Relaxed surfaces of Pd7Se2 (P21/c)

Miller indices refer to the conventional cell with roughly a = 5.5 Å, b = 5.4 Å, c = 9.4 Å, beta = 93.6°. A slab's termination, or an adsorbate's site, needn't be the most stable one. Unless it was free, the lattice is the bulk crystal's, which may come from another functional.

A (012) slab with CO added as an adsorbate (1 C, 1 O, 84 Pd and 24 Se atoms), relaxed in RPBE with the first 58 atoms held:
110
Lattice="11.3495 0 0 -0.5872 14.5849 0 0 0 24.8733" pbc="T T F"
Pd -0.422 14.178 6.004
Pd 5.253 14.178 6.004
Pd 1.547 12.212 6.385
Pd 7.221 12.212 6.385
Pd 2.958 9.381 6.734
Pd 8.633 9.381 6.734
Se 0.242 3.012 6.809
Se 5.917 3.012 6.809
Pd -0.216 7.773 6.769
Pd 5.459 7.773 6.769
Pd 2.106 1.386 6.905
Pd 7.78 1.386 6.905
Se 0.58 10.066 7.084
Se 6.255 10.066 7.084
Se 3.534 6.249 7.158
Se 9.209 6.249 7.158
Se 3.093 13.925 7.16
Se 8.768 13.925 7.16
Pd 1.184 5.154 7.46
Pd 6.859 5.154 7.46
Pd 4.434 11.807 7.453
Pd 10.109 11.807 7.453
Pd 3.56 3.757 7.629
Pd 9.235 3.757 7.629
Pd 4.878 1.227 8.225
Pd 10.553 1.227 8.225
Pd 0.634 13.834 8.543
Pd 6.308 13.834 8.543
Pd 2.113 7.582 8.65
Pd 7.788 7.582 8.65
Pd 4.637 9.229 9
Pd 10.312 9.229 9
Pd 2.092 11.019 8.963
Pd 7.767 11.019 8.963
Pd 5.088 6.4 9.246
Pd 10.762 6.4 9.246
Pd -0.062 3.657 9.509
Pd 5.612 3.657 9.509
Pd 2.283 1.721 9.616
Pd 7.958 1.721 9.616
Pd 2.511 5.041 9.985
Pd 8.186 5.041 9.985
Pd 3.158 13.566 10.061
Pd 8.833 13.566 10.061
Pd -0.356 11.721 10.191
Pd 5.319 11.721 10.191
Pd 1.048 9.24 10.83
Pd 6.723 9.24 10.83
Se 0.737 13.841 10.947
Se 6.412 13.841 10.947
Se 3.47 10.153 10.995
Se 9.145 10.153 10.995
Pd 5.381 1.154 11.055
Pd 11.056 1.154 11.055
Se 1.031 6.739 11.116
Se 6.705 6.739 11.116
Se 3.763 3.051 11.163
Se 9.438 3.051 11.163
Pd 9.387 7.743 11.245
Pd 3.484 7.68 11.272
Pd 4.945 5.147 11.912
Pd 1.378 3.211 11.997
Pd 10.599 5.091 11.986
Pd 7.638 11.879 12.101
Pd 8.589 0.599 12.236
Pd 1.9 11.985 12.157
Pd 7.166 3.319 12.253
Pd 2.718 0.673 12.416
Pd 10.179 13.212 12.58
Pd 4.384 13.437 12.648
Pd 10.77 10.375 12.751
Pd 2.38 5.602 12.935
Pd 5.228 10.557 12.902
Pd 8.132 6.08 13.034
Pd 5.552 7.695 13.051
Pd 0.022 7.417 13.314
Pd 10.361 2.527 13.389
Pd 2.267 9.474 13.376
Pd 4.42 2.852 13.471
Pd 8.281 9.116 13.519
Pd 6.484 1.001 13.862
Pd 0.765 0.092 14.416
Pd 1.85 2.508 14.579
Pd 5.984 5.112 14.551
Pd 6.272 12.752 14.603
Pd 3.391 11.746 14.701
Pd 8.992 11.655 14.675
Pd 0.384 4.858 14.803
Pd 0.592 11.816 14.773
Pd 9.201 0.022 14.887
Pd 3.839 0.392 14.995
Se 9.418 7.085 14.968
Se 6.725 10.343 14.991
Pd 8.941 4.472 15.137
Pd 2.329 7.287 15.13
Pd 4.513 9.072 15.263
Pd 10.867 9.232 15.267
Se 8.018 2.18 15.524
Pd 3.325 4.641 15.466
Pd 6.959 7.609 15.465
Se 1.909 9.829 15.783
Pd 10.734 2.354 16.003
Pd 5.575 2.77 15.968
Se 4.644 6.657 16.012
Se 10.342 13.24 15.969
Se 4.421 13.258 16.291
Pd 6.791 0.255 16.544
Se 3.25 2.321 16.531
C 10.87 4.301 16.525
O 10.873 4.761 17.619

A (012) slab (56 Pd and 16 Se atoms), relaxed in RPBE with the first 22 atoms held:
72
Lattice="5.6748 0 0 -1.1744 29.1699 0 0 0 21.5176" pbc="T T F"
Pd 0.231 1.228 9.814
Pd -0.356 15.813 9.814
Pd 3.746 3.074 9.943
Pd 3.158 17.659 9.943
Pd 2.511 9.133 10.02
Pd 1.924 23.718 10.02
Pd 2.283 5.813 10.389
Pd 1.696 20.398 10.389
Pd -0.062 7.749 10.496
Pd -0.65 22.334 10.496
Pd 5.088 10.492 10.759
Pd 4.5 25.077 10.759
Pd 4.563 13.235 11.022
Pd 3.976 27.82 11.022
Pd 2.804 0.586 11.129
Pd 2.217 15.171 11.129
Pd 1.989 11.852 11.498
Pd 1.402 26.437 11.498
Pd 1.342 3.326 11.574
Pd 0.755 17.911 11.574
Pd 4.856 5.172 11.704
Pd 4.269 19.756 11.704
Pd 5.666 0.056 7.312
Pd 4.954 2.745 7.483
Pd 4.368 17.291 7.471
Pd 2.877 4.715 7.762
Pd 2.412 19.318 7.752
Pd 2.588 1.225 8.149
Pd 1.374 7.429 8.113
Pd 0.918 21.935 8.148
Pd 4.8 9.131 8.211
Pd 4.264 23.635 8.197
Pd 2.45 15.476 8.381
Se 3.737 6.945 8.523
Se 4.33 13.884 8.53
Se 0.911 17.553 8.574
Se 1 10.657 8.771
Se 3.321 21.403 8.755
Se 0.404 25.244 8.78
Pd 2.834 26.168 8.824
Se 1.268 3.238 8.854
Pd -0.192 5.228 8.943
Pd 3.356 11.681 8.944
Pd -0.564 19.621 8.901
Se 2.869 28.625 8.978
Pd 1.032 13.178 9.19
Pd 0.423 27.741 9.15
Pd 2.881 22.391 12.327
Pd 3.49 7.829 12.367
Se 1.044 6.944 12.54
Pd 5.28 1.172 12.575
Pd 4.477 15.948 12.617
Pd 0.557 23.889 12.573
Se 3.819 3.162 12.664
Pd 1.079 9.402 12.694
Se 3.509 10.325 12.737
Se 2.913 24.913 12.746
Se 0.592 14.166 12.762
Se 3.002 18.016 12.943
Se -0.417 21.685 12.988
Se 0.176 28.624 12.994
Pd 1.463 20.093 13.137
Pd -0.351 11.935 13.32
Pd -0.887 26.438 13.307
Pd 2.499 5.175 13.369
Pd 2.995 13.635 13.37
Pd 2.539 28.14 13.404
Pd 2.21 1.685 13.755
Pd 1.501 16.252 13.765
Pd 0.134 3.655 14.034
Pd -0.455 18.279 14.047
Pd 5.097 6.344 14.206

A (113) slab (42 Pd and 12 Se atoms), relaxed in RPBE with the first 18 atoms held:
54
Lattice="7.877 0 0 3.0665 15.5733 0 0 0 20.9501" pbc="T T F"
Se 5.267 14.807 9.582
Pd 6.012 2.886 10.046
Se 5.342 10.24 10.034
Pd 10.017 12.976 9.962
Pd 2.708 6.954 10.248
Pd 7.578 11.346 10.228
Pd 3.382 1.336 10.304
Pd 8.07 5.498 10.431
Pd 0 0 10.475
Pd 5.472 7.787 10.475
Pd 2.873 10.075 10.519
Pd 7.562 14.237 10.647
Pd 3.365 4.228 10.722
Pd 8.235 8.619 10.702
Se 5.602 5.334 10.916
Pd 4.932 12.687 10.904
Pd 0.926 2.598 10.989
Se 5.676 0.766 11.369
Se 5.98 2.15 6.997
Pd 2.854 0.451 7.616
Se 9.148 13.186 7.557
Pd 7.071 4.246 7.908
Pd 1.774 5.785 7.948
Pd 3.514 14.293 7.873
Pd 6.545 9.918 7.971
Pd 8.147 1.567 8.094
Pd 3.98 3.059 8.057
Pd 9.306 10.746 8.103
Pd 3.973 8.557 8.22
Pd 6.698 13.121 8.209
Pd 7.122 7.184 8.294
Se 9.354 8.277 8.344
Pd 4.189 11.598 8.325
Pd 5.618 0.073 8.361
Pd 4.719 5.756 8.554
Se 1.624 3.513 8.727
Se 9.32 12.06 12.223
Pd 6.224 9.817 12.396
Pd 6.754 3.976 12.625
Se 1.59 7.297 12.606
Pd 5.325 15.5 12.589
Pd 4.246 2.453 12.741
Pd 6.97 7.016 12.73
Pd 3.821 8.389 12.656
Pd 1.637 4.827 12.847
Pd 6.963 12.514 12.893
Pd 2.796 14.006 12.856
Pd 4.398 5.655 12.979
Pd 9.169 9.788 13.002
Pd 3.872 11.328 13.042
Pd 7.429 1.28 13.077
Pd 8.09 15.122 13.334
Se 1.795 2.387 13.393
Se 4.963 13.423 13.953

A (113) slab (42 Pd and 12 Se atoms), relaxed in RPBE with the first 29 atoms held:
54
Lattice="7.877 0 0 3.0665 15.5733 0 0 0 20.9501" pbc="T T F"
Se 5.98 2.15 5.747
Se 9.148 13.186 6.307
Pd 2.854 0.451 6.366
Pd 3.514 14.293 6.623
Pd 7.071 4.246 6.658
Pd 1.774 5.785 6.698
Pd 6.545 9.918 6.721
Pd 8.147 1.567 6.844
Pd 3.98 3.059 6.807
Pd 9.306 10.746 6.853
Pd 7.122 7.184 7.044
Pd 3.973 8.557 6.97
Pd 6.698 13.121 6.959
Pd 5.618 0.073 7.111
Se 9.354 8.277 7.094
Pd 4.189 11.598 7.075
Pd 4.719 5.756 7.304
Se 1.624 3.513 7.477
Se 5.267 14.807 8.332
Pd 10.017 12.976 8.712
Pd 6.012 2.886 8.796
Se 5.342 10.24 8.784
Pd 2.708 6.954 8.998
Pd 7.578 11.346 8.978
Pd 3.382 1.336 9.054
Pd 0 0 9.225
Pd 8.07 5.498 9.181
Pd 5.472 7.787 9.225
Pd 2.873 10.075 9.269
Pd 8.186 8.57 9.199
Pd 3.312 4.246 9.329
Pd 7.615 14.284 9.395
Se 5.643 5.26 9.523
Pd 4.931 12.771 9.654
Pd 1.002 2.648 9.779
Se 5.663 0.82 10.211
Se 9.315 11.978 10.959
Pd 6.209 9.851 11.117
Pd 5.298 15.476 11.299
Pd 4.229 2.57 11.447
Pd 6.794 4.016 11.355
Pd 7.087 7.106 11.43
Se 1.702 7.2 11.403
Pd 3.824 8.432 11.396
Pd 1.746 4.753 11.623
Pd 4.464 5.713 11.561
Pd 9.022 9.653 11.579
Pd 6.97 12.546 11.632
Pd 10.599 13.996 11.584
Pd 3.839 11.326 11.742
Pd 7.453 1.29 11.836
Pd 8.04 15.143 12.125
Se 1.827 2.326 12.202
Se 4.92 13.408 12.654

A (113) slab with H added as an adsorbate (1 H, 42 Pd and 12 Se atoms), relaxed in RPBE with the first 29 atoms held:
55
Lattice="7.877 0 0 3.0665 15.5733 0 0 0 20.9501" pbc="T T F"
Se 5.98 2.15 5.747
Se 9.148 13.186 6.307
Pd 2.854 0.451 6.366
Pd 3.514 14.293 6.623
Pd 7.071 4.246 6.658
Pd 1.774 5.785 6.698
Pd 6.545 9.918 6.721
Pd 8.147 1.567 6.844
Pd 3.98 3.059 6.807
Pd 9.306 10.746 6.853
Pd 7.122 7.184 7.044
Pd 3.973 8.557 6.97
Pd 6.698 13.121 6.959
Pd 5.618 0.073 7.111
Se 9.354 8.277 7.094
Pd 4.189 11.598 7.075
Pd 4.719 5.756 7.304
Se 1.624 3.513 7.477
Se 5.267 14.807 8.332
Pd 10.017 12.976 8.712
Pd 6.012 2.886 8.796
Se 5.342 10.24 8.784
Pd 2.708 6.954 8.998
Pd 7.578 11.346 8.978
Pd 3.382 1.336 9.054
Pd 0 0 9.225
Pd 8.07 5.498 9.181
Pd 5.472 7.787 9.225
Pd 2.873 10.075 9.269
Pd 8.197 8.573 9.201
Pd 3.305 4.24 9.327
Pd 7.617 14.287 9.387
Se 5.641 5.26 9.528
Pd 4.919 12.768 9.64
Pd 1.001 2.633 9.779
Se 5.663 0.822 10.209
Se 9.295 11.969 10.966
Pd 6.313 9.863 11.149
Pd 6.786 3.984 11.348
Pd 5.311 15.466 11.299
Se 1.776 7.178 11.434
Pd 4.221 2.555 11.451
Pd 7.074 7.092 11.461
Pd 3.956 8.389 11.483
Pd 1.695 4.738 11.608
Pd 4.435 5.624 11.58
Pd 9.165 9.616 11.571
Pd 6.944 12.567 11.612
Pd 10.613 13.974 11.572
Pd 3.877 11.322 11.749
Pd 7.461 1.268 11.836
H 5.767 8.336 11.944
Pd 8.062 15.131 12.121
Se 1.823 2.321 12.213
Se 4.913 13.418 12.683

A (012) slab with O added as an adsorbate (1 O, 84 Pd and 24 Se atoms), relaxed in RPBE with the first 58 atoms held:
109
Lattice="11.3495 0 0 -0.5872 14.5849 0 0 0 24.8733" pbc="T T F"
Pd -0.422 14.178 6.004
Pd 5.253 14.178 6.004
Pd 1.547 12.212 6.385
Pd 7.221 12.212 6.385
Pd 2.958 9.381 6.734
Pd 8.633 9.381 6.734
Se 0.242 3.012 6.809
Se 5.917 3.012 6.809
Pd -0.216 7.773 6.769
Pd 5.459 7.773 6.769
Pd 2.106 1.386 6.905
Pd 7.78 1.386 6.905
Se 0.58 10.066 7.084
Se 6.255 10.066 7.084
Se 3.534 6.249 7.158
Se 9.209 6.249 7.158
Se 3.093 13.925 7.16
Se 8.768 13.925 7.16
Pd 1.184 5.154 7.46
Pd 6.859 5.154 7.46
Pd 4.434 11.807 7.453
Pd 10.109 11.807 7.453
Pd 3.56 3.757 7.629
Pd 9.235 3.757 7.629
Pd 4.878 1.227 8.225
Pd 10.553 1.227 8.225
Pd 0.634 13.834 8.543
Pd 6.308 13.834 8.543
Pd 2.113 7.582 8.65
Pd 7.788 7.582 8.65
Pd 4.637 9.229 9
Pd 10.312 9.229 9
Pd 2.092 11.019 8.963
Pd 7.767 11.019 8.963
Pd 5.088 6.4 9.246
Pd 10.762 6.4 9.246
Pd -0.062 3.657 9.509
Pd 5.612 3.657 9.509
Pd 2.283 1.721 9.616
Pd 7.958 1.721 9.616
Pd 2.511 5.041 9.985
Pd 8.186 5.041 9.985
Pd 3.158 13.566 10.061
Pd 8.833 13.566 10.061
Pd -0.356 11.721 10.191
Pd 5.319 11.721 10.191
Pd 1.048 9.24 10.83
Pd 6.723 9.24 10.83
Se 0.737 13.841 10.947
Se 6.412 13.841 10.947
Se 3.47 10.153 10.995
Se 9.145 10.153 10.995
Pd 5.381 1.154 11.055
Pd 11.056 1.154 11.055
Se 1.031 6.739 11.116
Se 6.705 6.739 11.116
Se 3.763 3.051 11.163
Se 9.438 3.051 11.163
Pd 3.517 7.695 11.162
Pd 9.127 7.668 11.305
Pd 6.984 3.329 11.918
Pd 4.845 5.168 11.907
Pd 10.559 5.142 11.98
Pd 7.644 11.885 12.032
Pd 1.417 3.262 12.108
Pd 1.951 11.866 12.069
Pd 8.523 0.518 12.432
Pd 2.681 0.513 12.602
Pd 10.178 13.258 12.598
Pd 4.476 13.372 12.65
Pd 5.144 10.562 12.888
Pd -0.106 7.692 13.005
Pd 5.54 7.702 13.026
Pd 10.869 10.451 12.968
Pd 7.876 5.734 13.076
Pd 2.559 6.169 13.277
Pd 2.392 9.085 13.427
Pd 7.896 9.345 13.441
Pd 3.954 3.008 13.573
Pd 9.143 3.124 13.609
Pd 6.285 1.509 13.76
Pd 0.112 1.26 13.859
Se 0.317 3.775 14.295
Pd 6.647 13.16 14.357
Pd 5.337 5.286 14.712
Pd 3.164 11.394 14.699
Pd 8.978 11.593 14.68
Pd 0.784 12.844 14.666
Se 3.164 13.823 14.701
Pd 10.322 5.782 14.813
Se 6.523 10.736 14.976
Se 0.855 10.159 15.062
Se 9.866 13.826 15.063
Pd 9.977 8.727 15.206
Pd 4.685 8.968 15.245
Pd 8.656 0.829 15.335
Pd 7.155 7.401 15.26
Pd 2.664 1.212 15.484
Pd 2.369 4.533 15.489
Se 3.581 6.78 15.493
Pd 1.202 7.492 15.485
Pd 7.888 4.698 15.779
Pd 5.582 0.161 15.997
Se 6.925 2.465 15.969
Pd 10.223 3.081 16.137
Pd 4.605 2.948 16.304
Pd 0.221 0.68 16.607
Se 9.075 6.888 16.614
O 2.58 2.876 16.685

A (012) slab with O added as an adsorbate (1 O, 84 Pd and 24 Se atoms), relaxed in RPBE with the first 58 atoms held:
109
Lattice="11.3495 0 0 -0.5872 14.5849 0 0 0 24.8733" pbc="T T F"
Pd -0.422 14.178 6.004
Pd 5.253 14.178 6.004
Pd 1.547 12.212 6.385
Pd 7.221 12.212 6.385
Pd 2.958 9.381 6.734
Pd 8.633 9.381 6.734
Se 0.242 3.012 6.809
Se 5.917 3.012 6.809
Pd -0.216 7.773 6.769
Pd 5.459 7.773 6.769
Pd 2.106 1.386 6.905
Pd 7.78 1.386 6.905
Se 0.58 10.066 7.084
Se 6.255 10.066 7.084
Se 3.534 6.249 7.158
Se 9.209 6.249 7.158
Se 3.093 13.925 7.16
Se 8.768 13.925 7.16
Pd 1.184 5.154 7.46
Pd 6.859 5.154 7.46
Pd 4.434 11.807 7.453
Pd 10.109 11.807 7.453
Pd 3.56 3.757 7.629
Pd 9.235 3.757 7.629
Pd 4.878 1.227 8.225
Pd 10.553 1.227 8.225
Pd 0.634 13.834 8.543
Pd 6.308 13.834 8.543
Pd 2.113 7.582 8.65
Pd 7.788 7.582 8.65
Pd 4.637 9.229 9
Pd 10.312 9.229 9
Pd 2.092 11.019 8.963
Pd 7.767 11.019 8.963
Pd 5.088 6.4 9.246
Pd 10.762 6.4 9.246
Pd -0.062 3.657 9.509
Pd 5.612 3.657 9.509
Pd 2.283 1.721 9.616
Pd 7.958 1.721 9.616
Pd 2.511 5.041 9.985
Pd 8.186 5.041 9.985
Pd 3.158 13.566 10.061
Pd 8.833 13.566 10.061
Pd -0.356 11.721 10.191
Pd 5.319 11.721 10.191
Pd 1.048 9.24 10.83
Pd 6.723 9.24 10.83
Se 0.737 13.841 10.947
Se 6.412 13.841 10.947
Se 3.47 10.153 10.995
Se 9.145 10.153 10.995
Pd 5.381 1.154 11.055
Pd 11.056 1.154 11.055
Se 1.031 6.739 11.116
Se 6.705 6.739 11.116
Se 3.763 3.051 11.163
Se 9.438 3.051 11.163
Pd 3.508 7.669 11.284
Pd 9.205 7.688 11.26
Pd 10.533 5.221 11.921
Pd 1.317 3.31 12.029
Pd 4.851 5.161 11.98
Pd 1.96 11.888 12.04
Pd 7.02 3.246 12.145
Pd 7.617 11.866 12.059
Pd 8.451 0.579 12.52
Pd 2.812 0.515 12.574
Pd 4.511 13.203 12.571
Pd 10.129 13.284 12.638
Pd 5.22 10.465 12.935
Pd 10.891 10.508 12.919
Pd 5.681 7.639 13.095
Pd 0.081 7.676 13.113
Pd 8.048 9.263 13.362
Pd 2.4 9.361 13.374
Pd 3.669 3.092 13.644
Pd 9.572 3.169 13.562
Pd 0.27 1.158 13.725
Pd 8.804 6.5 13.74
Pd 5.765 1.122 13.767
Pd 2.991 6.462 13.75
Pd 0.915 12.993 14.423
Se 1.129 3.337 14.523
Se 6.694 3.36 14.639
Pd 6.462 12.848 14.577
Pd 8.989 11.535 14.699
Pd 3.444 11.659 14.744
Se 8.79 13.984 14.722
Se 3.355 14.122 14.689
Pd -0.128 5.433 14.916
Pd 5.407 5.451 14.964
Se 0.938 10.493 15.034
Se 6.59 10.347 15.068
Pd 4.477 8.869 15.199
Pd 10.201 8.913 15.189
Pd 8.175 1.479 15.343
Pd 7.134 7.75 15.588
Pd 1.496 7.887 15.62
Pd 2.45 1.43 15.703
Pd 8.472 4.545 15.762
Pd 2.716 4.581 15.875
Pd 4.9 2.725 16.104
Pd 10.668 2.734 16.052
Se 9.416 6.808 16.185
Pd 10.657 14.571 16.194
Pd 5.675 0.034 16.306
Se 3.676 6.817 16.262
O 1.51 0.459 17.151

A (012) slab with O added as an adsorbate (1 O, 84 Pd and 24 Se atoms), relaxed in RPBE with the first 50 atoms held:
109
Lattice="11.3495 0 0 -0.5872 14.5849 0 0 0 24.8733" pbc="T T F"
Pd 0.023 0.085 6.068
Pd 5.698 0.085 6.068
Pd 4.915 2.769 6.27
Pd 10.59 2.769 6.27
Se 3.681 6.842 6.261
Se 9.356 6.842 6.261
Pd 2.703 4.569 6.547
Pd 8.378 4.569 6.547
Pd 1.397 7.716 6.792
Pd 7.072 7.716 6.792
Pd 2.49 1.417 7.031
Pd 8.165 1.417 7.031
Pd 4.503 8.989 7.118
Pd 10.178 8.989 7.118
Se 0.847 10.591 7.399
Se 6.522 10.591 7.399
Pd 5.441 5.434 7.489
Pd 11.115 5.434 7.489
Pd 3.394 11.647 7.606
Pd 9.068 11.647 7.606
Se 3.369 14.11 7.644
Se 9.043 14.11 7.644
Se 1.042 3.323 7.792
Se 6.717 3.323 7.792
Pd 0.955 13.094 7.869
Pd 6.629 13.094 7.869
Pd 0.088 1.147 8.621
Pd 5.762 1.147 8.621
Pd 2.99 6.414 8.672
Pd 8.664 6.414 8.672
Pd 3.78 3.208 8.784
Pd 9.455 3.208 8.784
Pd 2.327 9.309 8.919
Pd 8.001 9.309 8.919
Pd -0.062 7.749 9.246
Pd 5.612 7.749 9.246
Pd 5.088 10.492 9.509
Pd 10.762 10.492 9.509
Pd 4.563 13.235 9.772
Pd 10.238 13.235 9.772
Pd 2.804 0.586 9.879
Pd 8.479 0.586 9.879
Pd 1.989 11.852 10.248
Pd 7.664 11.852 10.248
Pd 1.342 3.326 10.324
Pd 7.017 3.326 10.324
Pd 4.856 5.172 10.454
Pd 10.531 5.172 10.454
Pd 3.452 7.652 11.093
Pd 9.127 7.652 11.093
Se 6.894 6.54 10.892
Se 3.805 3.054 11.253
Se 9.559 3.106 11.255
Se 1.028 6.692 11.271
Se 9.088 10.127 11.323
Se 0.77 13.765 11.259
Se 6.439 13.8 11.324
Pd 11.026 1.093 11.435
Se 3.506 10.132 11.395
Pd 5.332 1.105 11.498
Pd 6.511 8.986 11.54
Pd 1.002 9.15 11.555
Pd -0.44 11.697 12.114
Pd 2.613 4.966 12.335
Pd 5.206 11.85 12.256
Pd 8.189 5.082 12.417
Pd 7.982 1.772 12.477
Pd 2.355 1.635 12.559
Pd 8.752 13.549 12.591
Pd 0.171 3.479 12.948
Pd 5.684 3.676 12.853
Pd 5.344 6.579 12.858
Pd 2.147 11.207 13.111
Pd 10.698 6.415 13.164
Pd 3.231 13.854 13.189
Pd 10.273 9.238 13.309
Pd 7.697 10.732 13.301
Pd 4.612 9.482 13.578
Pd 0.263 13.979 13.593
Pd 2.458 7.407 13.674
Pd 6.122 14.21 13.738
Pd 7.703 7.728 13.872
Pd 10.13 1.371 14.291
Pd 4.645 1.671 14.46
Pd 9.469 4.161 14.758
Pd 3.966 4.987 14.812
Pd 9.922 11.841 14.807
Pd 1.163 5.204 14.95
Pd 6.839 5.21 14.972
Pd 4.178 11.901 15.041
Pd 7.361 2.265 15.079
Se 8.419 13.86 15.091
Pd 1.97 1.319 15.28
Se 9.291 6.55 15.32
Se 6.491 9.562 15.329
Pd 4.914 7.539 15.465
Pd 0.108 7.928 15.499
Pd 2.384 9.586 15.451
Pd 1.343 12.257 15.539
Se 0.216 3 15.559
Pd 6.869 12.02 15.588
Se 3.052 14.049 15.687
Pd 9.003 9.334 15.784
Se 5.445 3.44 15.969
Se 2.533 7.023 16.104
Pd 10.693 14.189 16.147
Se -0.015 10.309 16.306
Pd 5.39 14.353 16.299
O 5.268 3.334 17.629

A (012) slab (84 Pd and 24 Se atoms), relaxed in RPBE with the first 50 atoms held:
108
Lattice="11.3495 0 0 -0.5872 14.5849 0 0 0 24.8733" pbc="T T F"
Pd 0.023 0.085 6.068
Pd 5.698 0.085 6.068
Pd 4.915 2.769 6.27
Pd 10.59 2.769 6.27
Se 3.681 6.842 6.261
Se 9.356 6.842 6.261
Pd 2.703 4.569 6.547
Pd 8.378 4.569 6.547
Pd 1.397 7.716 6.792
Pd 7.072 7.716 6.792
Pd 2.49 1.417 7.031
Pd 8.165 1.417 7.031
Pd 4.503 8.989 7.118
Pd 10.178 8.989 7.118
Se 0.847 10.591 7.399
Se 6.522 10.591 7.399
Pd 5.441 5.434 7.489
Pd 11.115 5.434 7.489
Pd 3.394 11.647 7.606
Pd 9.068 11.647 7.606
Se 3.369 14.11 7.644
Se 9.043 14.11 7.644
Se 1.042 3.323 7.792
Se 6.717 3.323 7.792
Pd 0.955 13.094 7.869
Pd 6.629 13.094 7.869
Pd 0.088 1.147 8.621
Pd 5.762 1.147 8.621
Pd 2.99 6.414 8.672
Pd 8.664 6.414 8.672
Pd 3.78 3.208 8.784
Pd 9.455 3.208 8.784
Pd 2.327 9.309 8.919
Pd 8.001 9.309 8.919
Pd -0.062 7.749 9.246
Pd 5.612 7.749 9.246
Pd 5.088 10.492 9.509
Pd 10.762 10.492 9.509
Pd 4.563 13.235 9.772
Pd 10.238 13.235 9.772
Pd 2.804 0.586 9.879
Pd 8.479 0.586 9.879
Pd 1.989 11.852 10.248
Pd 7.664 11.852 10.248
Pd 1.342 3.326 10.324
Pd 7.017 3.326 10.324
Pd 4.856 5.172 10.454
Pd 10.531 5.172 10.454
Pd 3.452 7.652 11.093
Pd 9.127 7.652 11.093
Se 7.011 6.427 10.741
Se 1.246 6.538 10.886
Se 9.504 3.055 11.22
Se 3.704 3.065 11.253
Se 9.061 10.124 11.33
Se 0.802 13.796 11.33
Se 6.448 13.803 11.282
Pd 5.323 1.199 11.43
Se 3.468 10.13 11.389
Pd 11.019 1.122 11.461
Pd 0.989 9.066 11.542
Pd 6.553 9.049 11.583
Pd -0.455 11.724 12.075
Pd 5.209 11.764 12.182
Pd 2.631 5.047 12.441
Pd 7.926 1.76 12.506
Pd 8.241 4.841 12.454
Pd 3.043 13.8 12.542
Pd 8.668 13.641 12.564
Pd 2.204 1.764 12.698
Pd 5.614 6.659 12.772
Pd -0.034 3.663 12.905
Pd 11.069 6.571 12.86
Pd 5.506 3.66 12.975
Pd 2.102 11.235 13.118
Pd 10.292 9.284 13.322
Pd 7.717 10.938 13.294
Pd -0.017 14.038 13.592
Pd 5.9 14.229 13.574
Pd 8.328 7.317 13.711
Pd 2.174 7.629 13.711
Pd 4.445 9.516 13.718
Pd 10.016 1.471 14.337
Pd 4.407 1.344 14.396
Pd 4.039 5.693 14.842
Pd 10.203 11.646 14.794
Pd 1.24 5.323 14.908
Pd 4.196 12.286 14.861
Pd 9.753 4.996 14.951
Pd 6.893 5.2 14.953
Pd 7.229 2.254 15.103
Pd 7.73 12.916 15.236
Pd 6.108 7.987 15.344
Se 6.25 10.743 15.277
Pd 1.672 1.221 15.433
Se 0.161 3.2 15.385
Pd 1.669 9.798 15.357
Pd 1.38 12.602 15.447
Se 5.12 3.53 15.466
Pd 10.852 7.676 15.494
Pd 8.54 9.429 15.649
Se 3.594 8.026 15.651
Se 8.401 6.86 16.136
Pd 10.277 14.031 16.093
Se 3.03 14.252 16.079
Se 8.61 0.531 16.298
Pd 5.553 14.411 16.253
Se 10.879 10.005 16.433
